Relaxed surfaces of CoTiPd2 (P4mm)

Miller indices refer to the conventional cell with roughly a = 3.8 Å, c = 11.1 Å. A slab's termination, or an adsorbate's site, needn't be the most stable one. Unless it was free, the lattice is the bulk crystal's, which may come from another functional.

A (001) slab (3 Co, 6 Pd and 3 Ti atoms, net moment 1.8 μB), relaxed in PBEsol with the first 4 atoms held:
12
Lattice="3.7942 0 0 0 3.7942 0 0 0 23.8837" pbc="T T F"
Ti 0 0 10.705
Co 1.897 1.897 10.712
Pd 1.897 0 12.594
Pd 0 1.897 12.594
Pd 1.897 1.897 7.316
Ti 0 0 7.602
Co 1.897 0 9.082
Co 0 1.897 9.082
Pd 1.897 1.897 14.57
Ti 0 0 14.68
Pd 1.897 0 16.487
Pd 0 1.897 16.487

A (113) slab (15 Co, 30 Pd and 15 Ti atoms, net moment 14.7 μB), relaxed in PBEsol with the first 12 atoms held:
60
Lattice="5.3659 0 0 2.6829 13.7517 0 0 0 23.676" pbc="T T F"
Pd 1.341 0.458 11.719
Pd 4.024 0.458 11.719
Ti 2.683 11.893 11.701
Co 5.366 11.899 11.705
Pd 5.366 2.848 11.789
Ti 2.683 2.865 11.802
Pd 1.341 5.223 11.849
Pd 4.024 5.223 11.849
Pd 2.683 7.603 11.913
Co 4.024 9.827 11.864
Co 6.707 9.827 11.864
Ti 5.366 7.689 11.975
Pd 1.337 3.598 7.337
Pd 4.028 3.598 7.337
Pd 5.366 5.973 7.375
Co 2.683 1.16 7.523
Ti 5.366 1.242 7.489
Pd 4.013 8.402 7.466
Pd 6.719 8.402 7.466
Pd 2.683 10.752 7.547
Ti 2.683 6.036 7.561
Ti 5.366 10.818 7.724
Co 4.032 12.935 7.66
Co 6.7 12.935 7.66
Ti 5.366 4.424 9.451
Pd 1.338 2.044 9.559
Pd 4.028 2.044 9.559
Pd 2.683 4.423 9.61
Co 2.683 13.483 9.559
Ti 5.366 13.464 9.569
Pd 1.339 6.789 9.653
Pd 4.027 6.789 9.653
Ti 2.683 9.225 9.669
Pd 5.366 9.155 9.747
Co 4.019 11.369 9.714
Co 6.713 11.369 9.714
Co 2.683 10.361 13.885
Ti 5.366 10.365 13.919
Pd 4.021 12.66 13.913
Pd 6.71 12.66 13.913
Pd 2.683 1.289 13.972
Pd 1.338 3.646 14.045
Pd 4.028 3.646 14.045
Pd 5.366 6.044 14.049
Co 4.009 8.294 13.988
Co 6.722 8.294 13.988
Ti 5.366 1.303 14.167
Ti 2.683 6.089 14.169
Co 5.366 8.756 15.909
Ti 2.683 8.835 15.952
Ti 5.366 13.481 16.035
Ti 5.366 4.535 16.14
Co 1.389 6.786 16.063
Co 3.977 6.786 16.063
Pd 4.04 11.037 16.096
Pd 6.692 11.037 16.096
Pd 2.683 13.456 16.215
Pd 1.332 2.064 16.269
Pd 4.034 2.064 16.269
Pd 2.683 4.544 16.277

A (112) slab (15 Co, 30 Pd and 15 Ti atoms, net moment 13.7 μB), relaxed in PBEsol with the first 22 atoms held:
60
Lattice="5.3659 0 0 0 12.3742 0 0 0 26.2669" pbc="T T F"
Pd 0 3.747 10.921
Ti 2.683 3.766 10.93
Pd 1.341 1.382 11.271
Pd 4.024 1.382 11.271
Ti 0 11.472 11.661
Co 2.683 11.478 11.664
Co 1.341 9.467 12.185
Co 4.024 9.467 12.185
Pd 0 7.286 12.624
Ti 2.683 7.382 12.67
Pd 1.341 4.932 12.98
Pd 4.024 4.932 12.98
Ti 0 2.603 13.348
Pd 2.683 2.583 13.339
Pd 1.341 0.218 13.689
Pd 4.024 0.218 13.689
Co 0 10.315 14.082
Ti 2.683 10.309 14.079
Co 1.341 8.304 14.603
Co 4.024 8.304 14.603
Pd 2.683 6.122 15.042
Ti 0 6.219 15.088
Co 1.389 11.78 7.642
Co 3.977 11.78 7.642
Pd 0 9.637 7.775
Ti 2.683 9.732 7.97
Pd 1.326 7.297 8.109
Pd 4.04 7.297 8.109
Pd 2.683 4.898 8.504
Ti 0 4.986 8.617
Pd 1.342 2.572 8.817
Pd 4.024 2.572 8.817
Co 0 0.274 9.3
Ti 2.683 0.3 9.353
Co 1.332 10.609 9.817
Co 4.034 10.609 9.817
Ti 0 8.486 10.13
Pd 2.683 8.435 10.221
Pd 1.341 6.095 10.551
Pd 4.025 6.095 10.551
Pd 1.341 3.776 15.433
Pd 4.025 3.776 15.433
Pd 0 1.442 15.76
Ti 2.683 1.486 15.962
Pd 1.345 11.463 16.118
Pd 4.02 11.463 16.118
Ti 0 9.204 16.548
Co 2.683 9.201 16.511
Co 1.388 7.135 16.961
Co 3.978 7.135 16.961
Ti 2.683 4.993 17.363
Pd 0 5.045 17.499
Pd 1.35 2.603 17.898
Pd 4.016 2.603 17.898
Ti 0 0.255 18.065
Pd 2.683 0.277 18.251
Co 0 8.031 18.637
Ti 2.683 8.092 18.632
Pd 1.329 10.263 18.567
Pd 4.037 10.263 18.567

A (100) slab (9 Co, 18 Pd and 9 Ti atoms, net moment 7.4 μB), relaxed in PBEsol with the first 12 atoms held:
36
Lattice="3.7942 0 0 0 11.1502 0 0 0 24.1856" pbc="T T F"
Co 1.897 0.002 11.144
Ti 0 1.581 11.144
Pd 1.897 3.47 11.144
Ti 0 5.471 11.144
Pd 1.897 7.41 11.144
Ti 0 9.484 11.144
Co 0 0.002 13.041
Co 1.897 1.588 13.041
Pd 0 3.47 13.041
Pd 1.897 5.449 13.041
Pd 0 7.41 13.041
Pd 1.897 9.377 13.041
Pd 1.897 7.357 7.241
Pd 1.897 3.526 7.295
Ti 0 5.477 7.433
Ti 0 9.625 7.429
Ti 0 1.509 7.517
Co 1.897 11.147 7.597
Pd 0 3.505 9.207
Pd 1.897 5.462 9.196
Pd 0 7.399 9.17
Co 1.897 1.653 9.283
Pd 1.897 9.315 9.259
Co 0 11.12 9.296
Co 1.897 0.01 14.845
Ti 0 1.648 14.837
Pd 1.897 3.484 14.984
Pd 1.897 7.406 15.002
Ti 0 9.411 15.002
Ti 0 5.479 15.139
Co 0 0.135 16.59
Co 1.897 1.446 16.664
Pd 1.897 9.509 16.804
Pd 0 3.324 16.865
Pd 1.897 5.425 16.863
Pd 0 7.47 16.876
